Relaxed structures: P63/mmc Tb(0001) on P6222 NbSi2(0001)

7 cells of Tb(0001) on 4 of NbSi2(0001), with [5-4-10] along [11-20]; the film is strained by −0.5% and −0.5% in the plane and +0.4% along its normal. The learned potential PET-MAD placed the film on the substrate, for up to three pairs of terminations. DFT then relaxed up to 6 Å on each side of the interface, with the rest of the substrate held and the rest of the film rigid, and the same atoms of each slab alone.

The interface (Nb24Si48Tb35), relaxed in r2SCAN+rVV10:
107
Lattice="9.5691 0 0 -4.7846 8.2871 0 0 0 38.4" pbc="T T F"
Nb 2.393 0.003 6.826
Nb 7.178 0.003 6.826
Si -0.061 1.371 6.766
Si 4.723 1.371 6.766
Si 2.446 2.779 6.764
Si 7.231 2.779 6.764
Nb 0.001 4.147 6.826
Nb 4.786 4.147 6.826
Si -2.454 5.514 6.766
Si 2.331 5.514 6.766
Si 0.054 6.922 6.764
Si 4.839 6.922 6.764
Si 3.638 0.658 8.947
Si 8.423 0.658 8.947
Si -1.254 3.492 8.943
Si 3.531 3.492 8.943
Si 1.246 4.801 8.947
Si 6.031 4.801 8.947
Si -3.646 7.636 8.943
Si 1.138 7.636 8.943
Nb 1.192 2.074 8.962
Nb 5.977 2.074 8.962
Nb -1.2 6.218 8.962
Nb 3.585 6.218 8.962
Si 1.147 0.657 11.13
Si 5.932 0.657 11.13
Nb -1.196 2.074 11.129
Nb 3.589 2.074 11.129
Si 1.248 3.491 11.133
Si 6.032 3.491 11.133
Si -1.245 4.801 11.13
Si 3.54 4.801 11.13
Nb -3.588 6.218 11.129
Nb 1.196 6.218 11.129
Si -1.144 7.635 11.133
Si 3.64 7.635 11.133
Nb 2.397 0.01 13.317
Nb 7.186 0.006 13.344
Si -0.007 1.316 13.341
Si 2.402 2.842 13.339
Si 7.156 2.801 13.35
Nb 0.002 4.15 13.32
Nb 4.78 4.152 13.342
Si -2.42 5.437 13.295
Si 2.393 5.486 13.346
Si 0.036 7.01 13.297
Si 4.787 6.96 13.339
Si 4.811 1.356 13.35
Nb -1.194 6.226 15.38
Si 3.654 0.727 15.483
Nb 1.202 2.084 15.515
Si -1.253 3.429 15.476
Si 1.262 4.79 15.526
Si 6.042 4.797 15.548
Si -3.654 7.667 15.511
Si 8.43 0.632 15.576
Si 3.541 3.526 15.573
Nb 3.594 6.229 15.563
Si 1.141 7.647 15.562
Nb 5.984 2.081 15.65
Si -1.201 4.811 17.452
Si -1.165 7.616 17.469
Nb -3.475 6.291 17.625
Nb 8.335 2.047 17.672
Nb 3.593 2.111 17.677
Nb 1.114 6.153 17.653
Si 1.327 0.711 17.77
Si 1.055 3.433 17.819
Si 3.572 4.897 17.855
Si 3.625 7.531 17.914
Si 5.859 0.567 18.006
Si 6.12 3.627 17.994
Tb -0.953 4.412 20.09
Tb -1.425 8.122 20.093
Tb -0.002 0.808 20.241
Tb 5.128 5.487 20.234
Tb 2.44 3.498 20.281
Tb 1.979 7.162 20.302
Tb 5.894 2.15 20.508
Tb -2.258 6.117 23.082
Tb 5.298 0.152 23.225
Tb 1.958 1.372 23.172
Tb -1.476 2.564 23.152
Tb 4.599 3.773 23.217
Tb 1.152 4.934 23.195
Tb 3.94 7.28 23.16
Tb -0.141 0.976 25.947
Tb 6.011 2.16 25.947
Tb 2.594 3.344 25.947
Tb -0.824 4.527 25.947
Tb 5.327 5.711 25.947
Tb 1.91 6.895 25.947
Tb -1.508 8.079 25.947
Tb 5.322 0.189 28.818
Tb 1.904 1.373 28.818
Tb 8.056 2.557 28.818
Tb 4.638 3.741 28.818
Tb 1.221 4.925 28.818
Tb -2.197 6.108 28.818
Tb 3.955 7.292 28.818
Tb -0.153 0.983 31.564
Tb 5.999 2.167 31.564
Tb 2.582 3.351 31.564
Tb -0.836 4.535 31.564
Tb 5.316 5.719 31.564
Tb 1.898 6.903 31.564
Tb -1.52 8.087 31.564

The strained slab of P63/mmc Tb(0001) alone (Tb35), relaxed in r2SCAN+rVV10:
35
Lattice="9.5691 0 0 -4.7846 8.2871 0 0 0 25.6" pbc="T T F"
Tb -0.139 1.151 7.181
Tb 6.011 2.331 7.183
Tb 2.594 3.519 7.182
Tb -0.826 4.7 7.181
Tb 5.328 5.882 7.185
Tb 1.906 7.07 7.183
Tb -1.51 8.251 7.182
Tb 5.326 0.37 9.934
Tb 1.909 1.554 9.933
Tb -1.508 2.739 9.934
Tb 4.644 3.921 9.934
Tb 1.228 5.105 9.934
Tb -2.19 6.29 9.934
Tb 3.96 7.475 9.933
Tb -0.143 1.161 12.802
Tb 6.008 2.345 12.802
Tb 2.591 3.529 12.802
Tb -0.827 4.713 12.802
Tb 5.325 5.896 12.802
Tb 1.908 7.08 12.802
Tb -1.51 8.264 12.802
Tb 5.319 0.374 15.673
Tb 1.902 1.558 15.673
Tb -1.516 2.742 15.673
Tb 4.636 3.926 15.673
Tb 1.218 5.11 15.673
Tb -2.199 6.294 15.673
Tb 3.952 7.478 15.673
Tb -0.155 1.169 18.419
Tb 5.996 2.353 18.419
Tb 2.579 3.536 18.419
Tb -0.839 4.72 18.419
Tb 5.313 5.904 18.419
Tb 1.895 7.088 18.419
Tb -1.522 8.272 18.419
